Relaxed surfaces of RuIr4 (I4/m)

Miller indices refer to the conventional cell with roughly a = 6.1 Å, c = 3.9 Å. A slab's termination, or an adsorbate's site, needn't be the most stable one. Unless it was free, the lattice is the bulk crystal's, which may come from another functional.

A (121) slab with O added as an adsorbate (Ir32ORu8), relaxed in r2SCAN with the first 20 atoms held:
41
Lattice="-2.3477 6.7715 0 -9.3842 0 0 0 0 21.0722" pbc="T T F"
Ir -6.241 0.004 6.022
Ir -1.549 0.004 6.022
Ir -8.605 1.339 6.027
Ir -3.913 1.339 6.027
Ir -6.26 2.72 6.021
Ir -1.568 2.72 6.021
Ru -8.599 4.066 6.044
Ru -3.907 4.066 6.044
Ir -10.965 5.42 6.027
Ir -6.273 5.42 6.027
Ru -9.383 0.001 8.188
Ru -4.691 0.001 8.188
Ir -7.039 1.349 8.199
Ir -2.347 1.349 8.199
Ir -9.373 2.709 8.18
Ir -4.681 2.709 8.18
Ir -7.049 4.063 8.185
Ir -2.357 4.063 8.185
Ir -9.386 5.423 8.169
Ir -4.694 5.423 8.169
Ir -3.139 0 10.387
Ir -5.474 1.358 10.367
Ir -0.787 1.369 10.383
Ru -7.821 2.71 10.379
Ru -3.127 2.711 10.365
Ir -10.168 4.066 10.388
Ir -5.46 4.052 10.398
Ir -7.81 5.416 10.383
Ir -3.117 5.417 10.378
Ir -10.185 6.771 10.372
Ir -1.589 0.045 12.545
Ir -3.95 1.301 12.546
Ir -8.609 1.351 12.535
Ir -6.253 2.697 12.543
Ir -8.545 4.058 12.541
Ru -6.235 5.399 12.523
Ir -8.638 6.754 12.543
Ir -1.543 2.686 12.62
Ir -3.951 4.06 12.614
Ru -10.936 5.41 12.601
O -2.352 4.069 13.864

A (121) slab with O added as an adsorbate (Ir32ORu8), relaxed in r2SCAN with the first 20 atoms held:
41
Lattice="-2.3477 6.7715 0 -9.3842 0 0 0 0 21.0722" pbc="T T F"
Ir -6.241 0.004 6.022
Ir -1.549 0.004 6.022
Ir -8.605 1.339 6.027
Ir -3.913 1.339 6.027
Ir -6.26 2.72 6.021
Ir -1.568 2.72 6.021
Ru -8.599 4.066 6.044
Ru -3.907 4.066 6.044
Ir -10.965 5.42 6.027
Ir -6.273 5.42 6.027
Ru -9.383 0.001 8.188
Ru -4.691 0.001 8.188
Ir -7.039 1.349 8.199
Ir -2.347 1.349 8.199
Ir -9.373 2.709 8.18
Ir -4.681 2.709 8.18
Ir -7.049 4.063 8.185
Ir -2.357 4.063 8.185
Ir -9.386 5.423 8.169
Ir -4.694 5.423 8.169
Ir -10.181 6.767 10.349
Ir -3.14 0.001 10.373
Ir -5.482 1.354 10.375
Ir -0.772 1.358 10.376
Ru -7.818 2.692 10.382
Ru -3.125 2.711 10.378
Ir -10.16 4.065 10.396
Ir -5.472 4.058 10.39
Ir -7.819 5.419 10.384
Ir -3.112 5.425 10.383
Ir -3.914 1.368 12.542
Ir -6.233 2.749 12.545
Ir -8.57 4.011 12.536
Ir -3.879 4.065 12.542
Ru -6.278 5.422 12.52
Ir -3.954 6.755 12.54
Ir -8.64 1.4 12.616
Ir -1.576 2.704 12.552
Ru -10.984 5.368 12.59
Ir -8.531 6.768 12.616
O -10.171 6.734 13.788
